Relaxed structures from a DFT study of an O vacancy near the interface of amorphous Al2O3 on amorphous InGaZnO4

They can include metastable forms and reference structures, such as a clean host or a free molecule. Learned potentials proposed many of the starting structures, and made any amorphous part.

A reaction's end (Al52Ga20HIn20O157Zn20, charge +1), relaxed in r2SCAN:
270
Lattice="11 0 0 0 11 0 0 0 25.6374" pbc="T T T"
O 7.601 9.49 0.22
O 0.312 9.921 0.219
Ga 8.316 3.756 0.323
In 2.594 3.958 0.502
O 5.718 7.182 0.639
Zn 7.008 0.268 0.721
Zn 3.609 0.551 0.72
Ga 5.712 5.302 1.077
O 8.982 5.335 1.093
In 3.598 7.52 1.088
O 1.414 7.728 1.141
In 9.439 9.102 1.053
O 5.887 3.242 1.177
In 10.965 6.154 1.201
O 3.859 5.39 1.329
O 9.11 2.666 1.609
Zn 0.012 2.897 1.648
O 3.363 9.815 1.603
O 0.429 0.971 1.74
O 3.115 2.222 1.654
Zn 1.483 9.661 1.839
O 0.945 4.477 2.188
O 5.826 0.304 2.352
O 8.785 10.633 2.432
O 9.641 7.557 2.537
Ga 5.799 2.137 2.579
O 6.402 5.572 2.864
Zn 8.445 5.83 2.946
Ga 10.361 0.321 3.075
O 4.304 7.705 3.096
Ga 2.844 2.044 3.445
Zn 8.859 2.899 3.506
O 0.389 9.741 3.48
In 4.272 9.89 3.504
O 1.038 6.728 3.699
O 7.168 2.111 3.818
O 4.595 2.706 3.892
Zn 4.972 4.722 3.957
Ga 1.332 4.887 3.979
Ga 10.726 7.999 3.977
In 7.369 10.945 4.125
O 2.907 0.379 4.162
O 9.357 4.575 4.251
Zn 2.862 7.135 4.262
In 6.035 7.34 4.295
O 1.629 3.021 4.366
O 10.105 1.483 4.474
O 6.025 9.406 4.473
O 3.195 5.209 4.571
O 7.929 6.92 5
Zn 1.587 10.212 5.017
O 2.939 8.851 5.117
Ga 5.7 2.455 5.502
O 6.155 4.263 5.517
O 8.763 10.08 5.457
Zn 0.11 2.97 5.646
O 10.649 8.151 5.777
O 6.57 0.924 5.933
O 0.834 4.927 5.9
In 8.267 5.011 5.948
O 5.043 6.85 6.119
In 2.774 4.082 6.393
In 9.757 0.564 6.47
O 4.122 2.366 6.587
In 8.652 8.267 6.586
Zn 0.264 6.55 6.734
O 0.816 10.776 6.711
In 3.852 8.309 6.925
O 9.7 2.648 7.003
Zn 2.711 0.955 7.073
O 1.476 2.545 7.162
Zn 5.629 5.405 7.34
O 4.115 10.42 7.294
O 9.38 6.324 7.385
O 1.724 7.697 7.599
In 6.315 10.846 7.65
O 7.397 4.443 7.769
O 7.005 8.845 7.776
Ga 0.789 9.31 7.859
O 8.405 0.428 8.12
O 3.98 4.542 8.055
In 8.047 2.561 8.459
Ga 4.372 2.728 8.544
O 6.036 1.889 8.625
O 10.085 9.065 8.578
In 0.22 3.064 8.771
Zn 8.483 5.534 8.999
O 4.156 8.347 9.04
O 3.283 1.19 9.11
O 5.91 6.132 9.238
Ga 3.828 10.248 9.194
O 1.912 9.783 9.331
O 10.902 1.141 9.525
O 9.396 3.824 9.596
Zn 2.214 7.627 9.563
In 6.266 8.169 9.614
O 5.636 10.41 9.829
O 1.688 3.901 9.968
In 9.32 10.936 9.969
Zn 1.596 0.537 10.105
Ga 9.959 7.906 10.071
O 8.28 7.099 10.181
Ga 4.642 5.294 10.26
O 4.521 3.422 10.377
O 0.453 6.928 10.356
Zn 6.056 1.308 10.534
O 8.008 1.507 10.562
O 3.162 6.419 10.737
Ga 2.855 3.003 11.167
O 9.746 9.361 11.26
In 9.147 2.888 11.602
In 1.194 5.331 11.553
O 2.151 1.399 11.703
O 3.348 9.349 11.828
Zn 7.465 6.325 11.878
Ga 4.196 7.522 11.935
O 5.877 8.496 11.946
O 5.403 5.945 11.958
O 10.941 3.65 12.123
O 5.144 1.222 12.213
O 8.078 4.572 12.306
Zn 5.006 10.321 12.285
O 2.791 4.238 12.511
O 10.099 1.088 12.67
Ga 0.916 1.286 13.044
Ga 9.787 8.873 13.032
O 8.279 7.721 13.186
Ga 2.263 9.126 13.318
Zn 4.271 4.995 13.376
O 0.546 8.239 13.394
O 3.282 7.329 13.505
O 0.506 5.536 13.64
Ga 5.796 2.059 13.662
O 7.673 2.259 13.718
Ga 6.678 8.447 13.736
Al 10.876 3.926 13.886
Al 7.579 4.098 13.906
O 1.481 10.761 13.928
O 5.756 3.877 13.959
O 6.271 10.21 14.042
O 0.982 2.598 14.325
O 9.478 9.91 14.506
In 9.129 1.006 14.551
Al 0.636 6.927 14.607
O 7.489 5.526 15
O 3.053 9.216 15.11
O 5.757 7.599 15.206
Al 3.64 7.508 15.318
O 5.294 1.454 15.376
O 4.139 5.702 15.369
O 10.212 7.234 15.58
Al 6.17 10.928 15.649
O 1.961 6.731 15.708
Al 1.906 10.438 15.664
Al 5.845 5.677 15.811
O 3.089 3.408 15.86
Al 1.482 2.549 16.048
Al 8.65 6.478 16.023
Al 9.822 8.97 15.975
Al 2.519 5.07 16.111
O 7.83 0.305 16.185
O 2.214 0.999 16.334
O 10.478 1.75 16.253
O 8.199 8.246 16.328
Al 4.611 2.748 16.449
O 0.654 4.171 16.396
O 0.392 9.743 16.427
Al 9.86 3.55 16.747
O 5.778 4.077 16.762
O 5.523 9.751 16.778
H 10.406 0.991 16.856
Al 6.524 8.221 16.909
O 8.952 5.105 17.133
O 8.125 2.775 17.208
O 6.699 6.377 17.328
O 3.964 7.673 17.279
Al 7.32 4.292 17.601
O 2.706 10.158 17.713
Al 7.909 1.126 17.763
Al 4.189 9.319 17.849
O 2.595 5.221 17.873
O 4.285 1.917 17.955
Al 0.969 9.574 18.142
Al 2.624 1.029 18.199
O 1.502 2.516 18.156
Al 2.774 6.886 18.359
Al 1.167 4.313 18.539
O 1.381 7.915 18.534
O 6.504 0.526 18.634
O 10.262 3.43 18.567
O 9.399 0.797 18.699
O 6.777 8.495 18.686
O 10.222 9.073 18.658
O 0.873 0.201 18.937
O 0.1 5.705 18.854
Al 10.94 1.828 18.976
Al 7.227 6.782 19.126
O 7.507 4.702 19.311
Al 9.461 5.015 19.277
O 8.957 6.8 19.339
Al 10.714 7.399 19.284
Al 5.127 1.488 19.498
O 4.58 9.33 19.623
Al 9.521 10.3 19.7
Al 6.409 9.949 19.793
O 3.35 0.849 19.926
O 3.488 6.755 19.964
O 1.885 4.256 20.319
O 5.972 6.362 20.312
O 6.015 2.78 20.454
O 8.015 10.208 20.512
O 0.477 1.894 20.653
Al 1.026 0.151 20.829
Al 6.173 4.603 20.783
Al 4.888 7.746 20.753
O 5.595 0.326 20.879
O 2.085 9.705 20.853
O 9.814 4.675 20.985
Al 2.978 5.468 21.048
O 0.147 7.427 21.003
Al 3.789 10.415 20.989
O 10.451 10.4 21.151
O 6.264 8.753 21.426
Al 1.383 3.058 21.528
O 4.399 4.551 21.615
Al 6.623 1.641 21.834
Al 1.691 8.144 21.795
Al 0.104 5.768 21.86
O 3.676 8.29 22.009
Al 7.622 9.617 22.143
O 1.892 6.286 22.174
O 8.287 2.336 22.256
O 7.205 4.859 22.291
Al 8.877 4.192 22.417
O 2.74 2.445 22.523
O 1.079 0.37 22.624
O 0.537 4.037 22.68
O 3.916 10.931 22.785
Al 4.183 3.379 22.933
Al 10.628 10.217 22.936
O 7.009 0.096 23.01
O 9.077 9.07 23.012
O 5.645 2.403 23.133
O 9.81 5.937 23.111
O 0.768 8.796 23.285
Al 2.533 0.853 23.36
O 5.044 6.43 23.553
Al 4.179 7.908 23.641
Al 6.598 5.761 23.707
Al 9.302 7.456 23.788
Al 5.39 10.826 23.779
Al 8.741 1.731 23.882
O 10.027 0.539 24.202
O 9.349 3.546 24.196
O 7.599 7.16 24.199
O 5.4 9.114 24.251
Al 0.126 3.969 24.359
O 4.093 3.491 24.695
O 2.86 8.046 24.768
O 2.204 0.567 25.019
Al 5.749 2.655 25.029
Al 1.072 8.376 25.027
O 6.716 4.604 25.084
O 5.239 0.822 25.249
O 7.539 1.963 25.187
O 1.017 5.182 25.241
Al 6.594 8.226 25.214
O 0.615 2.597 25.349
O 10.282 7.665 25.255
Al 0.485 0.76 25.513

A reaction's end (Al52Ga20HIn20O157Zn20, charge +1), relaxed in r2SCAN:
270
Lattice="11 0 0 0 11 0 0 0 25.6374" pbc="T T T"
O 7.587 9.507 0.24
O 0.275 9.957 0.287
Ga 8.295 3.779 0.362
In 2.574 3.987 0.521
O 5.724 7.203 0.646
Zn 6.946 0.26 0.722
Zn 3.545 0.564 0.7
Ga 5.705 5.326 1.104
O 8.996 5.35 1.109
In 10.97 6.177 1.142
In 3.601 7.545 1.059
O 1.415 7.753 1.124
In 9.423 9.117 1.068
O 5.893 3.246 1.206
O 3.852 5.42 1.342
O 3.104 2.232 1.643
O 9.086 2.679 1.634
Zn 10.985 2.94 1.641
O 3.371 9.826 1.593
O 0.419 1.024 1.768
Zn 1.498 9.661 1.85
O 0.951 4.506 2.17
O 5.837 0.306 2.375
O 9.682 7.559 2.521
O 8.818 10.614 2.511
Ga 5.826 2.134 2.603
O 6.421 5.574 2.876
Zn 8.484 5.833 2.971
Ga 10.393 0.334 3.12
O 4.357 7.729 3.074
Ga 2.868 2.05 3.437
Zn 8.881 2.874 3.543
O 0.427 9.75 3.488
In 4.338 9.909 3.474
O 1.104 6.737 3.687
O 7.179 2.103 3.859
O 4.616 2.712 3.905
Ga 10.781 7.991 3.948
Zn 5.006 4.724 3.978
Ga 1.365 4.896 3.968
O 2.966 0.389 4.16
Zn 2.922 7.14 4.239
In 7.44 10.958 4.207
O 1.649 3.031 4.344
O 9.383 4.556 4.271
In 6.077 7.351 4.288
O 10.122 1.471 4.539
O 6.08 9.42 4.487
O 3.228 5.211 4.585
O 7.977 6.915 4.969
Zn 1.649 10.199 4.983
O 3.013 8.856 5.096
Ga 5.732 2.453 5.518
O 6.181 4.261 5.537
Zn 0.117 2.96 5.615
O 8.819 10.132 5.575
O 10.695 8.138 5.741
O 0.859 4.924 5.891
O 6.639 0.962 6.01
In 8.286 5.011 5.959
O 5.099 6.815 6.119
In 2.802 4.078 6.396
O 4.157 2.367 6.606
In 8.712 8.265 6.573
In 9.854 0.54 6.66
Zn 0.3 6.554 6.715
O 0.951 10.777 6.693
In 3.938 8.313 6.888
Zn 2.753 0.941 7.026
O 9.703 2.664 7.03
O 1.501 2.564 7.146
O 4.212 10.4 7.302
Zn 5.636 5.369 7.364
O 9.406 6.314 7.369
O 1.806 7.681 7.565
O 7.002 8.809 7.7
In 6.398 10.833 7.69
O 7.404 4.429 7.784
Ga 0.907 9.305 7.833
O 3.99 4.503 8.117
O 8.426 0.435 8.27
O 10.166 9.113 8.422
In 8.051 2.566 8.513
Ga 4.362 2.68 8.595
O 6.038 1.896 8.739
In 0.172 3.066 8.694
O 3.302 1.138 9.047
Zn 8.464 5.538 9.004
O 4.188 8.306 9.013
O 10.972 1.05 9.201
Ga 3.883 10.217 9.189
O 5.9 6.078 9.304
O 1.973 9.75 9.363
Zn 2.3 7.593 9.537
In 6.281 8.125 9.534
O 9.435 3.903 9.628
Ga 9.955 8.025 9.895
O 5.692 10.324 9.87
Zn 1.619 0.577 9.997
O 1.567 3.935 9.98
O 8.296 7.214 9.98
In 9.441 0.106 10.196
O 0.41 6.982 10.17
Ga 4.608 5.234 10.264
O 4.36 3.397 10.477
Zn 6.143 1.247 10.602
O 8.076 1.636 10.629
O 3.153 6.363 10.762
Ga 2.701 3.095 11.228
O 9.463 9.241 11.228
In 0.785 5.335 11.334
O 2.241 1.392 11.616
In 8.817 3.266 11.716
O 7.788 5.047 11.906
Zn 7.937 6.907 11.865
O 3.522 9.208 11.855
Ga 4.272 7.369 11.972
O 6.023 8.208 11.999
O 10.574 0.335 12.148
O 5.181 5.606 12.136
O 5.155 1.043 12.194
O 10.769 3.442 12.184
Zn 5.185 10.161 12.267
O 2.216 4.165 12.715
Ga 10.351 9.615 12.843
Ga 1.058 1.076 12.943
O 7.232 2.9 13.089
Al 6.511 4.612 13.112
O 0.671 8.322 13.189
Ga 2.437 9.059 13.336
O 0.18 5.631 13.354
Zn 3.706 5.081 13.527
O 3.32 7.195 13.535
Ga 5.663 2.071 13.587
O 8.253 7.569 13.612
Al 0.591 3.91 13.709
O 5.048 3.758 13.911
Ga 6.618 8.334 13.911
O 1.592 10.646 13.943
O 6.254 10.111 14.072
O 0.867 2.251 14.281
H 9.139 2.528 14.256
Al 0.542 6.973 14.374
O 9.567 10.044 14.463
O 6.99 5.551 14.604
In 9.355 1.032 15.04
O 3.091 9.149 15.137
Al 8.498 6.531 15.216
O 5.318 1.422 15.329
O 5.557 7.592 15.309
O 10.162 7.262 15.363
Al 3.559 7.447 15.404
O 3.956 5.666 15.541
O 1.809 6.697 15.53
O 0.521 4.2 15.696
Al 1.926 10.348 15.733
Al 6.151 10.887 15.661
Al 5.68 5.662 15.823
Al 9.76 8.912 15.841
O 2.932 3.394 15.853
Al 1.356 2.457 16.046
Al 2.283 5.05 16.108
O 8.091 8.234 16.123
O 7.795 0.275 16.263
O 2.204 0.956 16.316
Al 4.54 2.755 16.333
O 8.813 5.077 16.356
O 0.345 9.642 16.389
O 10.588 1.936 16.602
Al 9.87 3.657 16.649
O 5.756 4.028 16.658
O 5.494 9.721 16.817
Al 6.516 8.172 16.913
O 8.18 2.806 17.157
Al 7.363 4.368 17.335
O 6.598 6.326 17.284
O 3.784 7.631 17.326
O 2.627 10.09 17.668
Al 7.856 1.198 17.796
Al 4.123 9.276 17.832
O 4.253 1.933 17.888
O 2.184 5.275 17.851
Al 2.591 1.059 18.148
O 1.516 2.628 18.061
Al 0.853 9.563 18.123
O 10.355 3.76 18.405
Al 2.634 6.864 18.427
O 6.452 0.554 18.635
Al 10.869 1.838 18.589
O 1.231 7.883 18.587
O 6.782 8.426 18.684
O 10.153 9.143 18.742
O 0.836 0.243 18.807
O 9.291 0.907 18.779
Al 1.177 4.255 18.909
Al 7.234 6.659 19.024
O 7.61 4.728 19.069
O 9.02 6.732 19.171
Al 9.423 4.979 19.43
Al 10.641 7.483 19.442
Al 5.079 1.516 19.46
O 4.541 9.308 19.597
O 0.233 5.668 19.685
Al 9.439 10.406 19.718
Al 6.362 9.93 19.766
O 3.3 0.857 19.87
O 3.49 6.664 19.947
O 5.997 6.303 20.284
O 0.435 2.027 20.381
O 2.127 4.076 20.42
O 5.963 2.817 20.47
O 7.941 10.218 20.518
Al 0.955 0.275 20.695
Al 4.876 7.713 20.716
O 2.001 9.783 20.841
O 5.522 0.338 20.86
Al 6.05 4.603 20.898
Al 3.732 10.423 20.958
O 9.569 4.54 21.071
Al 2.949 5.471 21.135
O 10.392 10.55 21.137
O 10.938 7.665 21.169
O 6.22 8.727 21.414
Al 1.352 2.925 21.561
Al 0 5.776 21.697
Al 6.564 1.623 21.845
O 4.389 4.618 21.753
Al 1.581 8.236 21.813
O 3.626 8.292 21.957
O 1.767 6.359 22.079
Al 7.568 9.608 22.141
O 8.203 2.319 22.326
O 7.103 4.85 22.372
O 1.011 0.634 22.49
Al 8.75 4.155 22.523
O 2.75 2.457 22.59
O 0.505 4.022 22.611
O 3.851 10.906 22.775
Al 10.587 10.327 22.893
O 6.939 0.08 23
Al 4.163 3.385 23.002
O 9.054 9.12 22.996
O 9.781 5.94 23.076
O 5.597 2.372 23.166
Al 2.482 0.851 23.337
O 0.799 9.014 23.315
O 5.009 6.496 23.599
Al 4.141 7.972 23.608
Al 9.299 7.482 23.737
Al 6.552 5.808 23.764
Al 5.33 10.852 23.773
Al 8.707 1.732 23.926
O 10.017 0.563 24.216
O 9.32 3.548 24.233
O 7.59 7.202 24.187
Al 0.121 3.986 24.303
O 5.369 9.146 24.257
O 2.829 8.092 24.745
O 4.104 3.522 24.753
O 2.138 0.532 24.987
Al 1.053 8.462 25.027
Al 5.725 2.643 25.07
O 6.713 4.644 25.131
O 7.504 1.953 25.221
O 1.021 5.188 25.202
O 10.291 7.705 25.206
Al 6.576 8.255 25.207
O 5.191 0.823 25.264
O 0.594 2.621 25.34
Al 0.45 0.789 25.545

A reaction's end (Al52Ga20HIn20O157Zn20, charge +1), relaxed in r2SCAN:
270
Lattice="11 0 0 0 11 0 0 0 25.6374" pbc="T T T"
Ga 8.306 3.747 0.348
O 7.62 9.496 0.278
O 0.317 9.941 0.278
In 2.605 3.974 0.523
O 5.726 7.181 0.624
Zn 6.946 0.253 0.724
Zn 3.607 0.556 0.724
Ga 5.729 5.312 1.099
O 9.001 5.338 1.067
In 3.623 7.54 1.104
In 9.457 9.124 1.128
O 5.934 3.259 1.206
In 10.985 6.166 1.183
O 1.443 7.736 1.151
O 3.876 5.405 1.357
O 3.14 2.236 1.649
O 9.098 2.671 1.642
O 3.395 9.817 1.616
Zn 0.002 2.911 1.686
O 0.443 0.992 1.785
Zn 1.522 9.665 1.861
O 0.946 4.497 2.198
O 5.792 0.332 2.328
Ga 5.84 2.138 2.605
O 9.697 7.534 2.561
O 8.842 10.583 2.593
O 6.446 5.6 2.877
Zn 8.484 5.807 2.922
O 4.401 7.744 3.102
Ga 10.422 0.336 3.155
Ga 2.903 2.062 3.444
O 0.449 9.738 3.501
In 4.388 9.937 3.486
Zn 8.886 2.873 3.552
O 1.137 6.746 3.72
O 7.18 2.089 3.877
O 4.642 2.743 3.905
Zn 5.024 4.757 3.985
Ga 1.373 4.897 3.981
Ga 10.805 7.984 3.983
O 3.003 0.406 4.178
O 9.352 4.586 4.244
Zn 2.959 7.158 4.28
In 6.127 7.395 4.305
In 7.539 10.998 4.336
O 1.678 3.029 4.352
O 10.101 1.503 4.519
O 6.147 9.471 4.484
O 3.238 5.224 4.593
Zn 1.678 10.213 4.978
O 7.995 6.977 5.057
O 3.055 8.882 5.117
Ga 5.748 2.472 5.523
O 6.197 4.283 5.548
Zn 0.113 2.876 5.601
O 10.733 8.154 5.78
O 8.864 10.206 5.765
O 0.832 4.887 5.88
In 8.303 5.042 5.953
O 6.669 1.01 6.083
O 5.115 6.853 6.11
In 2.787 4.072 6.371
O 4.145 2.38 6.582
Zn 0.324 6.523 6.708
In 8.736 8.292 6.655
O 0.974 10.759 6.698
In 3.961 8.327 6.923
In 9.901 0.522 6.964
Zn 2.764 0.924 6.995
O 1.494 2.53 7.112
O 9.69 2.655 7.065
Zn 5.649 5.399 7.341
O 4.223 10.419 7.324
O 9.453 6.31 7.379
O 1.848 7.631 7.535
Ga 0.87 9.214 7.733
O 7.433 4.493 7.795
O 7.014 8.867 7.804
In 6.367 10.884 7.766
O 3.981 4.543 8.086
O 10.136 9.043 8.381
O 8.334 0.49 8.479
In 8 2.628 8.528
Ga 4.303 2.722 8.554
O 5.991 1.966 8.703
In 0.223 3.092 8.674
O 3.241 1.183 9.041
Zn 8.549 5.579 8.982
O 4.187 8.346 9.069
O 10.838 1.049 9.155
O 5.886 6.12 9.248
Ga 3.828 10.257 9.2
O 1.93 9.747 9.269
Zn 2.263 7.664 9.527
O 9.464 3.879 9.615
In 6.281 8.16 9.605
Zn 1.514 0.54 9.903
O 1.672 3.933 9.912
Ga 9.932 8.04 9.939
O 5.575 10.466 9.956
O 8.292 7.144 10.127
Ga 4.595 5.258 10.207
O 0.417 7.019 10.162
In 9.302 0.252 10.397
O 4.382 3.4 10.456
Zn 5.911 1.458 10.6
O 3.096 6.36 10.739
O 7.843 1.804 10.864
Ga 2.699 2.991 11.206
O 9.701 9.366 11.228
In 1.091 5.449 11.328
O 2.037 1.329 11.553
In 9.307 3.138 11.623
Zn 7.443 6.441 11.816
O 3.35 9.243 11.804
O 5.351 5.875 11.933
Ga 4.207 7.486 11.899
O 5.918 8.412 11.923
O 0.162 3.61 12.114
O 10.083 1.034 12.235
O 4.907 1.165 12.22
Zn 5.039 10.255 12.157
O 8.019 4.649 12.258
H 7.523 1.939 12.637
O 2.572 4.102 12.723
Ga 0.817 1.087 12.907
Ga 9.788 8.845 12.999
O 8.263 7.695 13.198
O 0.556 8.233 13.344
Ga 2.266 9.08 13.294
Zn 4.03 5.172 13.389
O 0.546 5.66 13.357
O 7.318 2.304 13.536
O 3.361 7.215 13.504
Al 7.094 4.188 13.627
Ga 5.376 2.027 13.698
Al 0.943 3.962 13.714
Ga 6.669 8.434 13.764
O 5.391 3.85 13.864
O 1.469 10.675 13.881
O 6.211 10.182 14.013
O 1.009 2.284 14.245
Al 0.642 6.885 14.535
O 9.482 9.878 14.468
In 9.279 1.058 14.755
O 7.34 5.44 14.872
O 3.077 9.198 15.057
O 5.753 7.564 15.231
O 5.239 1.41 15.425
O 4.093 5.694 15.436
O 10.172 7.141 15.446
Al 3.616 7.497 15.351
O 0.857 4.294 15.608
Al 1.898 10.402 15.645
Al 6.155 10.884 15.635
O 1.946 6.762 15.671
Al 8.606 6.392 15.847
O 3.091 3.347 15.877
Al 5.785 5.674 15.851
Al 9.83 8.892 15.897
Al 1.386 2.499 16.025
Al 2.474 5.037 16.089
O 7.774 0.211 16.25
O 8.204 8.154 16.276
O 2.187 0.96 16.35
O 0.413 9.608 16.386
Al 4.572 2.715 16.51
O 10.641 1.969 16.622
O 5.747 4.05 16.743
O 5.517 9.697 16.77
O 8.888 4.954 16.872
Al 6.551 8.196 16.914
Al 9.631 3.344 16.967
O 7.982 2.687 17.347
O 6.713 6.311 17.326
O 3.952 7.634 17.305
Al 7.262 4.289 17.609
O 2.716 10.106 17.697
Al 7.855 0.998 17.825
O 2.492 5.205 17.859
Al 4.198 9.284 17.866
O 4.28 1.888 18.008
O 1.55 2.623 18.122
Al 0.961 9.537 18.112
Al 2.606 1.011 18.186
Al 2.762 6.852 18.386
O 10.215 3.469 18.646
O 1.379 7.886 18.569
O 6.439 0.431 18.691
Al 10.918 1.768 18.7
O 6.789 8.448 18.689
O 10.239 9.054 18.703
O 9.336 0.758 18.761
Al 1.245 4.287 18.778
O 0.895 0.197 18.85
O 0.126 5.661 18.956
Al 7.243 6.741 19.129
O 7.54 4.698 19.311
O 8.98 6.755 19.313
Al 10.729 7.384 19.323
Al 9.48 4.989 19.408
Al 5.099 1.435 19.548
O 4.58 9.284 19.644
Al 9.507 10.281 19.723
Al 6.395 9.901 19.831
O 3.326 0.798 19.946
O 3.486 6.702 19.995
O 5.978 6.328 20.311
O 1.942 4.234 20.441
O 0.494 1.919 20.489
O 6.014 2.757 20.472
O 8.006 10.151 20.542
Al 1.015 0.193 20.759
Al 6.168 4.58 20.821
Al 4.892 7.712 20.77
O 5.578 0.297 20.941
O 2.037 9.704 20.86
Al 3.753 10.355 21.021
O 9.806 4.683 21.092
O 0.129 7.409 21.057
O 10.456 10.42 21.15
Al 3 5.472 21.156
O 6.264 8.711 21.454
Al 1.348 2.969 21.559
O 4.428 4.545 21.672
Al 1.663 8.164 21.82
Al 6.627 1.617 21.851
Al 0.115 5.759 21.948
O 3.671 8.324 22.002
O 1.895 6.31 22.242
Al 7.622 9.587 22.175
O 8.281 2.325 22.288
O 7.206 4.856 22.32
O 2.753 2.433 22.545
Al 8.855 4.155 22.484
O 1.055 0.472 22.57
O 0.547 3.998 22.712
O 3.887 10.901 22.814
Al 10.637 10.259 22.927
O 7.029 0.085 23.037
Al 4.19 3.351 22.962
O 9.096 9.074 23.03
O 5.646 2.371 23.155
O 9.849 5.935 23.212
O 0.789 8.864 23.313
Al 2.515 0.845 23.365
O 5.05 6.475 23.513
Al 4.188 7.954 23.644
Al 6.591 5.785 23.721
Al 9.318 7.472 23.831
Al 5.385 10.85 23.774
Al 8.731 1.703 23.91
O 10.04 0.537 24.225
O 9.344 3.525 24.226
O 7.606 7.18 24.21
O 5.423 9.139 24.266
Al 0.122 3.963 24.388
O 4.111 3.502 24.719
O 2.876 8.082 24.78
O 2.184 0.556 25.024
Al 5.757 2.662 25.054
O 6.712 4.614 25.088
Al 1.087 8.42 25.053
O 7.534 1.953 25.211
O 1.04 5.179 25.244
Al 6.613 8.247 25.233
O 5.228 0.832 25.251
O 10.299 7.702 25.29
O 0.608 2.602 25.391
Al 0.483 0.771 25.559
